Relaxed structures from a DFT study of gaseous SiF2(NEt2); name: (diethylamido)difluorosilicon

They can include metastable forms and fragments. An ion may have rearranged or come apart. Learned potentials proposed many of the starting structures.

The neutral form of SiF2(NEt2) (4 C, 2 F, 10 H, 1 N and 1 Si atoms, doublet), relaxed in ωB97X-D3(BJ):
18
pbc="F F F"
Si 2.064 0.415 -0.78
F 2.017 0.526 -2.38
F 2.563 1.826 -0.199
C -0.416 -2.169 -0.579
C -0.463 -0.692 -0.965
N 0.478 0.149 -0.226
C 0.112 0.493 1.15
C -0.847 1.678 1.215
H 0.578 -2.593 -0.793
H -0.622 -2.315 0.493
H -1.165 -2.743 -1.146
H -0.251 -0.58 -2.04
H -1.479 -0.29 -0.81
H -0.327 -0.388 1.65
H 1.029 0.735 1.711
H -1.777 1.474 0.661
H -0.378 2.572 0.777
H -1.118 1.902 2.259

The cation of SiF2(NEt2) (4 C, 2 F, 10 H, 1 N and 1 Si atoms, charge +1, singlet), relaxed in ωB97X-D3(BJ):
18
pbc="F F F"
Si -1.923 1.046 -0.764
F -3.271 0.312 -0.923
F -1.967 2.539 -1.154
C 1.818 0.487 -0.926
C 0.697 1.076 -0.086
N -0.584 0.318 -0.234
C -0.59 -1.133 0.126
C -0.192 -1.372 1.573
H 2.705 1.131 -0.836
H 1.54 0.436 -1.989
H 2.107 -0.518 -0.586
H 0.504 2.12 -0.375
H 0.951 1.082 0.984
H 0.089 -1.645 -0.572
H -1.601 -1.523 -0.068
H -0.843 -0.817 2.266
H 0.853 -1.093 1.768
H -0.292 -2.444 1.797

The anion of SiF2(NEt2) (4 C, 2 F, 10 H, 1 N and 1 Si atoms, charge -1, singlet), relaxed in ωB97X-D3(BJ):
18
pbc="F F F"
Si 1.493 0.892 -1.647
F 0.99 2.499 -1.457
F 2.85 1.083 -0.657
C 0.04 -2.323 -0.11
C -0.389 -1.024 -0.808
N 0.401 0.127 -0.456
C 0.171 0.701 0.852
C -1.116 1.533 0.951
H 1.087 -2.556 -0.363
H -0.028 -2.236 0.987
H -0.595 -3.174 -0.419
H -0.293 -1.167 -1.9
H -1.471 -0.858 -0.615
H 0.157 -0.084 1.637
H 1.03 1.349 1.09
H -2.009 0.925 0.725
H -1.072 2.359 0.226
H -1.245 1.954 1.965

The neutral form of SiF(NEt2) (4 C, 1 F, 10 H, 1 N and 1 Si atoms, singlet), relaxed in ωB97X-D3(BJ):
17
pbc="F F F"
Si -0.161 1.563 2.068
F 1.028 2.634 1.749
C 0.241 0.895 -1.748
C 0.904 0.648 -0.395
N -0.047 0.537 0.711
C -1.006 -0.567 0.647
C -0.363 -1.951 0.645
H -0.385 0.047 -2.066
H 1.008 1.048 -2.523
H -0.394 1.794 -1.71
H 1.523 -0.265 -0.443
H 1.586 1.476 -0.161
H -1.67 -0.475 1.524
H -1.656 -0.452 -0.238
H -1.139 -2.731 0.688
H 0.299 -2.072 1.517
H 0.233 -2.128 -0.264

The cation of SiF(NEt2) (4 C, 1 F, 10 H, 1 N and 1 Si atoms, charge +1, doublet), relaxed in ωB97X-D3(BJ):
17
pbc="F F F"
Si -0.709 0.993 2.129
F 0.253 2.248 1.968
C 0.242 1.741 -1.356
C 0.854 0.7 -0.391
N -0.183 0.199 0.48
C -0.88 -1.009 0.103
C -0.126 -2.234 0.667
H -0.552 1.296 -1.971
H 1.044 2.096 -2.019
H -0.159 2.605 -0.806
H 1.286 -0.139 -0.958
H 1.629 1.181 0.222
H -1.898 -0.976 0.527
H -0.941 -1.066 -0.995
H -0.676 -3.139 0.372
H -0.076 -2.202 1.766
H 0.894 -2.293 0.262
